Relaxed structures: Amm2 BaTiO3(010) on Pm-3m RbAu(110)

3 cells of BaTiO3(010) on 3 of RbAu(110), with [10-1] along [1-11]; the film is strained by +1.9% and +0.7% in the plane and −0.4% along its normal. The learned potential PET-MAD placed the film on the substrate, for up to three pairs of terminations. DFT then relaxed up to 6 Å on each side of the interface, with the rest of the substrate held and the rest of the film rigid, and the same atoms of each slab alone.

The interface (24 Au, 21 Ba, 63 O, 24 Rb and 21 Ti atoms), relaxed in r2SCAN+rVV10:
153
Lattice="4.0465 5.7226 0 -8.093 5.7226 0 0 0 56" pbc="T T F"
Rb -4.05 2.87 7.371
Rb -0.003 2.87 7.371
Rb -4.05 8.593 7.371
Au -6.077 5.735 7.553
Au -2.031 5.735 7.553
Au 2.016 5.735 7.553
Au -2.025 2.867 10.224
Au 2.021 2.867 10.224
Au -2.025 8.589 10.224
Rb -0.003 0.004 10.303
Rb -4.05 5.726 10.303
Rb -0.003 5.726 10.303
Rb -4.047 2.861 13.108
Rb 0 2.861 13.108
Au -6.07 5.723 13.108
Au -2.023 5.723 13.108
Au 2.023 5.723 13.108
Rb -4.047 8.584 13.108
Rb 0 0 15.969
Au -2.023 2.861 15.969
Au 2.023 2.861 15.969
Rb -4.046 5.723 15.969
Rb 0 5.723 15.969
Au -2.023 8.584 15.969
Rb -4.047 2.861 18.831
Rb 0 2.861 18.831
Au -6.07 5.723 18.831
Au -2.023 5.723 18.831
Au 2.023 5.723 18.831
Rb -4.047 8.584 18.831
Rb 0 0 21.692
Au -2.023 2.861 21.692
Au 2.023 2.861 21.692
Rb -4.046 5.723 21.692
Rb 0 5.723 21.692
Au -2.023 8.584 21.692
Rb -0.024 2.904 24.471
Rb 0.006 8.437 24.476
Rb -4.158 8.801 24.588
Au -5.697 5.712 24.686
Au -2.561 5.822 24.727
Au 1.988 5.791 25.393
Au -4.157 5.922 27.149
Rb -0.798 4.946 27.431
Rb 0.707 1.05 27.481
Rb -1.906 8.797 27.497
Au 1.246 7.537 27.6
Au 2.359 4.046 27.673
O -0.504 2.84 29.239
O -3.167 10.444 29.245
O -1.852 6.67 29.254
Ba -2.658 4.271 30.344
Ba -4.027 8.078 30.307
Ba 2.748 6.185 30.386
Ti 0.571 3.322 30.526
O 0.192 5.216 30.503
O -6.542 7.1 30.488
O -1.125 9.035 30.487
Ti -6.174 5.206 30.572
Ti -0.774 7.123 30.552
O 2.263 3.809 31.795
O -4.479 5.721 31.78
O 0.919 7.63 31.793
O -0.507 2.847 31.933
O -1.86 6.671 31.946
O -3.215 10.468 31.95
O -2.562 4.215 33.245
Ti -3.416 6.241 33.247
Ti -2.063 2.426 33.25
Ba 0.057 5.245 33.293
O 2.832 6.116 33.253
Ba -6.691 7.158 33.291
O -3.917 8.027 33.253
Ba -1.289 9.058 33.298
Ti -4.769 10.043 33.254
O 2.153 3.78 34.632
O -4.588 5.69 34.622
O 0.808 7.602 34.627
O -0.535 2.833 34.715
O -1.885 6.648 34.717
O -3.231 10.46 34.719
Ti 0.624 3.376 36.087
Ba -2.659 4.29 36.086
O 0.134 5.16 36.088
Ti -6.121 5.283 36.087
Ba 2.736 6.197 36.086
O -6.61 7.068 36.088
Ti -0.725 7.191 36.087
Ba -4.008 8.105 36.086
O -1.215 8.975 36.088
O -0.521 2.826 37.482
O 2.176 3.78 37.516
O -4.568 5.688 37.516
O -1.869 6.641 37.482
O 0.827 7.595 37.516
O -3.218 10.457 37.482
Ti -2.074 2.422 38.909
O -2.564 4.207 38.91
Ba 0.039 5.243 38.908
O 2.831 6.114 38.91
Ti -3.423 6.237 38.909
Ba -6.705 7.151 38.908
O -3.913 8.022 38.91
Ba -1.31 9.059 38.908
Ti -4.772 10.052 38.909
O -0.521 2.826 40.337
O 2.177 3.78 40.304
O -4.567 5.688 40.304
O -1.87 6.641 40.337
O 0.828 7.595 40.304
O -3.219 10.456 40.337
Ti 0.624 3.376 41.731
Ba -2.659 4.29 41.73
O 0.134 5.16 41.732
Ti -6.121 5.283 41.731
Ba 2.736 6.197 41.73
O -6.61 7.068 41.732
Ti -0.725 7.191 41.731
Ba -4.008 8.105 41.73
O -1.215 8.975 41.732
O -0.521 2.826 43.126
O -1.869 6.641 43.126
O -3.218 10.457 43.126
O 2.176 3.78 43.159
O -4.568 5.688 43.159
O 0.827 7.595 43.159
Ba 0.058 5.244 44.516
Ba -6.687 7.152 44.516
Ba -1.291 9.059 44.516
Ti -2.078 2.412 44.576
O -2.571 4.202 44.57
O 2.824 6.109 44.57
Ti -3.427 6.227 44.576
O -3.92 8.017 44.57
Ti -4.776 10.042 44.576
O -0.52 2.839 45.861
O -1.869 6.654 45.861
O -3.218 10.469 45.861
O 2.267 3.805 46.036
O -4.477 5.713 46.036
O 0.918 7.62 46.036
Ti 0.516 3.284 47.275
Ti -6.228 5.192 47.275
O 0.225 5.21 47.347
O -6.519 7.117 47.347
Ti -0.833 7.099 47.275
O -1.123 9.025 47.347
Ba -2.628 4.28 47.496
Ba 2.768 6.187 47.496
Ba -3.977 8.095 47.496
O -0.589 2.81 48.525
O -1.938 6.625 48.525
O -3.287 10.44 48.525

The strained slab of Amm2 BaTiO3(010) alone (21 Ba, 63 O and 21 Ti atoms), relaxed in r2SCAN+rVV10:
105
Lattice="4.0465 5.7226 0 -8.093 5.7226 0 0 0 33.6" pbc="T T F"
O -0.677 2.801 7.197
O -2.03 6.615 7.198
O -3.375 10.432 7.197
Ba -2.687 4.268 8.235
Ba 2.71 6.176 8.235
Ba -4.036 8.083 8.233
Ti 0.452 3.258 8.431
Ti -6.292 5.164 8.431
O 0.142 5.21 8.372
O -6.602 7.117 8.373
Ti -0.898 7.072 8.431
O -1.207 9.023 8.372
O 2.201 3.807 9.662
O -4.543 5.713 9.662
O 0.852 7.621 9.663
O -0.583 2.835 9.853
O -1.931 6.649 9.854
O -3.28 10.464 9.853
Ti -2.152 2.4 11.134
O -2.639 4.199 11.132
O 2.757 6.107 11.132
Ti -3.501 6.214 11.134
O -3.988 8.014 11.131
Ti -4.849 10.03 11.134
Ba -0.011 5.228 11.183
Ba -6.756 7.136 11.183
Ba -1.36 9.043 11.183
O 2.077 3.766 12.51
O -4.667 5.673 12.51
O 0.728 7.581 12.511
O -0.609 2.815 12.61
O -1.959 6.631 12.61
O -3.307 10.445 12.61
Ti 0.549 3.359 13.977
Ba -2.733 4.272 13.976
O 0.059 5.143 13.977
Ti -6.195 5.266 13.977
Ba 2.662 6.18 13.976
O -6.685 7.051 13.977
Ti -0.8 7.174 13.977
Ba -4.082 8.087 13.976
O -1.289 8.958 13.977
O -0.595 2.809 15.372
O 2.102 3.763 15.405
O -4.642 5.67 15.405
O -1.944 6.624 15.372
O 0.753 7.578 15.405
O -3.293 10.439 15.372
Ti -2.148 2.405 16.799
O -2.638 4.189 16.799
Ba -0.036 5.226 16.798
O 2.757 6.097 16.799
Ti -3.497 6.22 16.799
Ba -6.78 7.134 16.798
O -3.987 8.004 16.799
Ba -1.385 9.041 16.798
Ti -4.846 10.035 16.799
O -0.596 2.809 18.227
O 2.103 3.763 18.194
O -4.641 5.67 18.194
O -1.945 6.624 18.227
O 0.754 7.578 18.194
O -3.293 10.439 18.227
Ti 0.549 3.359 19.621
Ba -2.733 4.272 19.62
O 0.059 5.143 19.621
Ti -6.195 5.266 19.621
Ba 2.662 6.18 19.62
O -6.685 7.051 19.621
Ti -0.8 7.174 19.621
Ba -4.082 8.087 19.62
O -1.289 8.958 19.621
O -0.595 2.809 21.015
O 2.102 3.763 21.049
O -4.642 5.67 21.049
O -1.944 6.624 21.015
O 0.753 7.578 21.049
O -3.293 10.439 21.015
Ba -0.017 5.227 22.405
Ba -6.761 7.135 22.405
Ba -1.366 9.042 22.405
Ti -2.153 2.394 22.466
O -2.645 4.185 22.46
O 2.75 6.092 22.46
Ti -3.502 6.209 22.466
O -3.994 8 22.46
Ti -4.85 10.024 22.466
O -0.594 2.822 23.751
O -1.943 6.637 23.751
O -3.292 10.452 23.751
O 2.193 3.788 23.925
O -4.551 5.695 23.925
O 0.844 7.603 23.925
Ti 0.441 3.267 25.165
Ti -6.303 5.175 25.165
O 0.151 5.192 25.236
O -6.593 7.1 25.236
Ti -0.907 7.082 25.165
O -1.198 9.008 25.236
Ba -2.702 4.263 25.386
Ba 2.693 6.17 25.386
Ba -4.051 8.078 25.386
O -0.663 2.792 26.415
O -2.012 6.607 26.415
O -3.361 10.422 26.415
